Relaxed structures from a DFT study of HCl adsorbed on Si-terminated Mo5Si3(110)

They can include metastable forms and reference structures, such as a clean host or a free molecule. Learned potentials proposed many of the starting structures, and made any amorphous part.

A slab (ClHMo30Si24), relaxed in rev-vdW-DF2 with the first 21 atoms held:
56
Lattice="10.0396 0 0 -0.743 10.012 0 0 0 22.5" pbc="T T F"
Si 9.141 0.834 6
Si 7.344 2.503 6
Si 5.547 4.172 6
Si 3.75 5.84 6
Si 1.953 7.509 6
Si 0.156 9.178 6
Mo 6.842 0.161 7.01
Mo 1.4 1.508 7.01
Mo 3.248 3.498 7.01
Mo 7.846 4.845 7.01
Mo -0.346 6.835 7.01
Mo 4.251 8.183 7.01
Si 4.121 0.834 7.129
Si 0.527 4.172 7.129
Si 6.973 7.509 7.129
Mo 8.93 2.409 8.058
Mo 5.758 2.597 8.058
Mo 5.335 5.746 8.058
Mo 2.164 5.935 8.058
Mo 1.741 9.083 8.058
Mo 8.61 9.272 8.058
Mo 5.002 0.016 9.432
Si 0.776 0.836 9.379
Si 7.467 0.833 9.378
Mo 3.24 1.652 9.432
Mo 1.408 3.354 9.431
Si 3.872 4.171 9.379
Si 7.222 4.173 9.378
Mo -0.354 4.99 9.428
Mo 7.853 6.692 9.432
Si 0.278 7.507 9.378
Si 3.627 7.51 9.378
Mo 6.092 8.327 9.433
Mo 8.947 2.426 10.725
Mo 5.741 2.58 10.724
Mo 5.352 5.763 10.723
Mo 2.148 5.916 10.725
Mo 1.758 9.102 10.724
Mo 8.593 9.254 10.723
Mo 6.84 0.157 11.737
Mo 1.411 1.519 11.74
Mo 3.238 3.486 11.74
Mo 7.848 4.849 11.737
Mo -0.35 6.832 11.737
Mo 4.255 8.185 11.737
Si 4.126 0.83 11.849
Si 0.518 4.18 11.841
Si 6.973 7.509 11.851
Si 9.143 0.835 12.75
Si 7.345 2.503 12.753
Si 5.545 4.17 12.752
Si 3.749 5.838 12.75
Si 1.952 7.508 12.753
Si 0.157 9.18 12.752
H 1.903 2.896 14.193
Cl 1.769 3.023 15.501

A slab (ClHMo30Si24), relaxed in rev-vdW-DF2 with the first 21 atoms held:
56
Lattice="10.0396 0 0 -0.743 10.012 0 0 0 22.5" pbc="T T F"
Si 9.141 0.834 6
Si 7.344 2.503 6
Si 5.547 4.172 6
Si 3.75 5.84 6
Si 1.953 7.509 6
Si 0.156 9.178 6
Mo 6.842 0.161 7.01
Mo 1.4 1.508 7.01
Mo 3.248 3.498 7.01
Mo 7.846 4.845 7.01
Mo -0.346 6.835 7.01
Mo 4.251 8.183 7.01
Si 4.121 0.834 7.129
Si 0.527 4.172 7.129
Si 6.973 7.509 7.129
Mo 8.93 2.409 8.058
Mo 5.758 2.597 8.058
Mo 5.335 5.746 8.058
Mo 2.164 5.935 8.058
Mo 1.741 9.083 8.058
Mo 8.61 9.272 8.058
Mo 5.002 0.017 9.432
Si 0.776 0.836 9.379
Si 7.467 0.833 9.379
Mo 3.24 1.652 9.431
Mo 1.407 3.354 9.433
Si 3.872 4.17 9.379
Si 7.221 4.173 9.379
Mo -0.353 4.989 9.432
Mo 7.854 6.691 9.43
Si 0.278 7.508 9.379
Si 3.627 7.51 9.38
Mo 6.092 8.327 9.432
Mo 8.946 2.427 10.723
Mo 5.742 2.579 10.724
Mo 5.351 5.765 10.725
Mo 2.147 5.917 10.723
Mo 1.758 9.1 10.724
Mo 8.592 9.255 10.725
Mo 6.83 0.148 11.741
Mo 1.403 1.512 11.737
Mo 3.244 3.495 11.737
Mo 7.849 4.849 11.737
Mo -0.349 6.832 11.737
Mo 4.263 8.195 11.741
Si 4.115 0.84 11.847
Si 6.98 7.502 11.844
Si 0.527 4.172 11.851
Si 9.139 0.834 12.75
Si 7.343 2.501 12.751
Si 5.547 4.172 12.753
Si 3.75 5.842 12.75
Si 1.954 7.51 12.751
Si 0.155 9.178 12.753
H 5.346 9.019 14.175
Cl 5.39 8.979 15.498

A slab (ClHMo30Si24), relaxed in rev-vdW-DF2 with the first 21 atoms held:
56
Lattice="10.0396 0 0 -0.743 10.012 0 0 0 22.5" pbc="T T F"
Si 9.141 0.834 6
Si 7.344 2.503 6
Si 5.547 4.172 6
Si 3.75 5.84 6
Si 1.953 7.509 6
Si 0.156 9.178 6
Mo 6.842 0.161 7.01
Mo 1.4 1.508 7.01
Mo 3.248 3.498 7.01
Mo 7.846 4.845 7.01
Mo -0.346 6.835 7.01
Mo 4.251 8.183 7.01
Si 4.121 0.834 7.129
Si 0.527 4.172 7.129
Si 6.973 7.509 7.129
Mo 8.93 2.409 8.058
Mo 5.758 2.597 8.058
Mo 5.335 5.746 8.058
Mo 2.164 5.935 8.058
Mo 1.741 9.083 8.058
Mo 8.61 9.272 8.058
Mo 5.007 0.018 9.437
Si 0.772 0.835 9.373
Si 7.459 0.826 9.398
Mo 3.241 1.656 9.424
Mo 1.411 3.354 9.432
Si 3.879 4.165 9.376
Si 7.222 4.168 9.373
Mo -0.353 4.993 9.432
Mo 7.857 6.692 9.424
Si 0.272 7.514 9.376
Si 3.629 7.512 9.367
Mo 6.093 8.332 9.437
Mo 8.951 2.432 10.712
Mo 5.765 2.57 10.741
Mo 5.357 5.76 10.717
Mo 2.146 5.915 10.717
Mo 1.754 9.106 10.717
Mo 8.582 9.276 10.741
Mo 1.428 1.522 11.719
Mo 3.266 3.508 11.734
Mo 7.858 4.874 11.719
Mo -0.338 6.853 11.734
Mo 4.226 8.155 11.706
Si 4.112 0.846 11.82
Si 6.984 7.5 11.82
Mo 6.847 0.166 11.863
Si 0.532 4.177 11.854
Si 9.194 0.897 12.77
Si 7.403 2.561 12.771
Si 5.561 4.176 12.751
Si 3.758 5.845 12.753
Si 1.956 7.517 12.753
Si 0.158 9.191 12.752
Cl 5.638 9.674 14.478
H 7.183 0.531 15.062

A slab (ClHMo30Si24), relaxed in rev-vdW-DF2 with the first 21 atoms held:
56
Lattice="10.0396 0 0 -0.743 10.012 0 0 0 22.5" pbc="T T F"
Si 9.141 0.834 6
Si 7.344 2.503 6
Si 5.547 4.172 6
Si 3.75 5.84 6
Si 1.953 7.509 6
Si 0.156 9.178 6
Mo 6.842 0.161 7.01
Mo 1.4 1.508 7.01
Mo 3.248 3.498 7.01
Mo 7.846 4.845 7.01
Mo -0.346 6.835 7.01
Mo 4.251 8.183 7.01
Si 4.121 0.834 7.129
Si 0.527 4.172 7.129
Si 6.973 7.509 7.129
Mo 8.93 2.409 8.058
Mo 5.758 2.597 8.058
Mo 5.335 5.746 8.058
Mo 2.164 5.935 8.058
Mo 1.741 9.083 8.058
Mo 8.61 9.272 8.058
Mo 5.002 0.017 9.432
Si 0.776 0.836 9.378
Si 7.467 0.833 9.379
Mo 3.24 1.652 9.432
Mo 1.408 3.354 9.433
Si 3.872 4.17 9.378
Si 7.221 4.173 9.378
Mo -0.353 4.989 9.432
Mo 7.854 6.691 9.429
Si 0.278 7.508 9.378
Si 3.627 7.51 9.379
Mo 6.092 8.327 9.431
Mo 8.946 2.427 10.723
Mo 5.742 2.579 10.724
Mo 5.351 5.764 10.725
Mo 2.147 5.917 10.723
Mo 1.759 9.101 10.724
Mo 8.592 9.255 10.725
Mo 6.831 0.149 11.74
Mo 1.403 1.512 11.737
Mo 3.244 3.495 11.737
Mo 7.849 4.848 11.737
Mo -0.349 6.832 11.737
Mo 4.262 8.195 11.74
Si 4.115 0.84 11.848
Si 6.981 7.501 11.841
Si 0.527 4.172 11.851
Si 9.139 0.834 12.75
Si 7.343 2.501 12.751
Si 5.547 4.172 12.753
Si 3.75 5.842 12.75
Si 1.955 7.511 12.751
Si 0.155 9.178 12.753
H 5.545 8.834 14.178
Cl 5.654 8.736 15.492

A slab (ClHMo30Si24), relaxed in rev-vdW-DF2 with the first 21 atoms held:
56
Lattice="10.0396 0 0 -0.743 10.012 0 0 0 22.5" pbc="T T F"
Si 9.141 0.834 6
Si 7.344 2.503 6
Si 5.547 4.172 6
Si 3.75 5.84 6
Si 1.953 7.509 6
Si 0.156 9.178 6
Mo 6.842 0.161 7.01
Mo 1.4 1.508 7.01
Mo 3.248 3.498 7.01
Mo 7.846 4.845 7.01
Mo -0.346 6.835 7.01
Mo 4.251 8.183 7.01
Si 4.121 0.834 7.129
Si 0.527 4.172 7.129
Si 6.973 7.509 7.129
Mo 8.93 2.409 8.058
Mo 5.758 2.597 8.058
Mo 5.335 5.746 8.058
Mo 2.164 5.935 8.058
Mo 1.741 9.083 8.058
Mo 8.61 9.272 8.058
Mo 5.008 0.011 9.414
Si 0.78 0.838 9.384
Si 7.465 0.838 9.376
Mo 3.235 1.657 9.437
Mo 1.412 3.35 9.444
Si 3.871 4.166 9.384
Si 7.223 4.169 9.376
Mo -0.36 4.995 9.415
Mo 7.854 6.69 9.432
Si 0.282 7.507 9.376
Si 3.622 7.511 9.376
Mo 6.09 8.328 9.431
Mo 8.956 2.41 10.733
Mo 5.737 2.598 10.733
Mo 5.348 5.763 10.726
Mo 2.165 5.908 10.733
Mo 1.739 9.105 10.733
Mo 8.593 9.258 10.726
Mo 6.839 0.155 11.723
Mo 7.849 4.849 11.725
Mo -0.35 6.832 11.725
Mo 4.257 8.186 11.723
Si 4.168 0.791 11.774
Mo 1.398 1.514 11.808
Mo 3.242 3.499 11.809
Si 0.482 4.214 11.794
Si 6.973 7.508 11.855
Si 7.346 2.505 12.744
Si 1.951 7.507 12.744
Si 9.117 0.81 12.776
Si 5.567 4.196 12.776
Si 3.772 5.866 12.776
Si 0.133 9.155 12.776
Cl 2.272 2.553 14.147
H 3.177 1.712 14.622
